Relaxed structures from a DFT study of gaseous PH2(OiPr); name: isopropoxyphosphine

They can include metastable forms and fragments. An ion may have rearranged or come apart. Learned potentials proposed many of the starting structures.

The neutral form of PH2(OiPr) (3 C, 9 H, 1 O and 1 P atoms, singlet), relaxed in ωB97X-D3(BJ):
14
pbc="F F F"
P -0.259 0.392 2.491
H 0.971 1.115 2.382
H 0.429 -0.861 2.509
C -0.379 1.009 -1.338
C 0.094 0.172 -0.16
C 0.081 -1.322 -0.454
O -0.782 0.461 0.947
H 0.269 0.843 -2.213
H -1.41 0.734 -1.609
H -0.361 2.079 -1.084
H 1.116 0.483 0.127
H -0.934 -1.643 -0.738
H 0.398 -1.904 0.424
H 0.767 -1.556 -1.283

The cation of PH2(OiPr) (3 C, 9 H, 1 O and 1 P atoms, charge +1, doublet), relaxed in ωB97X-D3(BJ):
14
pbc="F F F"
P -1.39 -1.355 -1.03
H -1.501 -2.689 -1.463
H -2.435 -1.072 -0.123
C 1.395 0.737 -0.65
C 0.6 -0.064 0.357
C -0.49 0.693 1.08
O 0.009 -1.242 -0.39
H 1.947 1.523 -0.114
H 0.733 1.224 -1.384
H 2.123 0.105 -1.176
H 1.261 -0.587 1.062
H -0.019 1.48 1.689
H -1.173 1.2 0.377
H -1.06 0.048 1.766

The neutral form of PH(OiPr) (3 C, 8 H, 1 O and 1 P atoms, doublet), relaxed in ωB97X-D3(BJ):
13
pbc="F F F"
P -1.977 0.996 1.398
H -1.953 2.395 1.664
C -0.344 -0.298 -1.37
C -0.068 -0.277 0.127
C 1.405 -0.425 0.472
O -0.515 0.987 0.664
H -1.419 -0.171 -1.567
H 0.201 0.519 -1.868
H -0.02 -1.255 -1.808
H -0.642 -1.086 0.617
H 1.553 -0.395 1.562
H 1.985 0.394 0.019
H 1.794 -1.382 0.091

The cation of PH(OiPr) (3 C, 8 H, 1 O and 1 P atoms, charge +1, singlet), relaxed in ωB97X-D3(BJ):
13
pbc="F F F"
P -1.795 1.021 1.616
H -1.851 2.445 1.716
C -0.333 -0.322 -1.424
C -0.088 -0.351 0.066
C 1.361 -0.387 0.493
O -0.647 0.967 0.605
H -1.405 -0.255 -1.66
H 0.2 0.518 -1.894
H 0.051 -1.26 -1.854
H -0.681 -1.137 0.564
H 1.465 -0.364 1.588
H 1.921 0.452 0.054
H 1.803 -1.327 0.13

The anion of PH(OiPr) (3 C, 8 H, 1 O and 1 P atoms, charge -1, singlet), relaxed in ωB97X-D3(BJ):
13
pbc="F F F"
P -0.369 1.513 2.254
H 1.063 1.449 2.413
C -1.017 -0.175 -1.285
C -0.343 -0.099 0.086
C 1.111 -0.568 0.028
O -0.43 1.229 0.543
H -2.065 0.154 -1.209
H -0.501 0.492 -1.997
H -0.996 -1.203 -1.688
H -0.886 -0.759 0.797
H 1.561 -0.478 1.029
H 1.686 0.065 -0.671
H 1.186 -1.62 -0.301
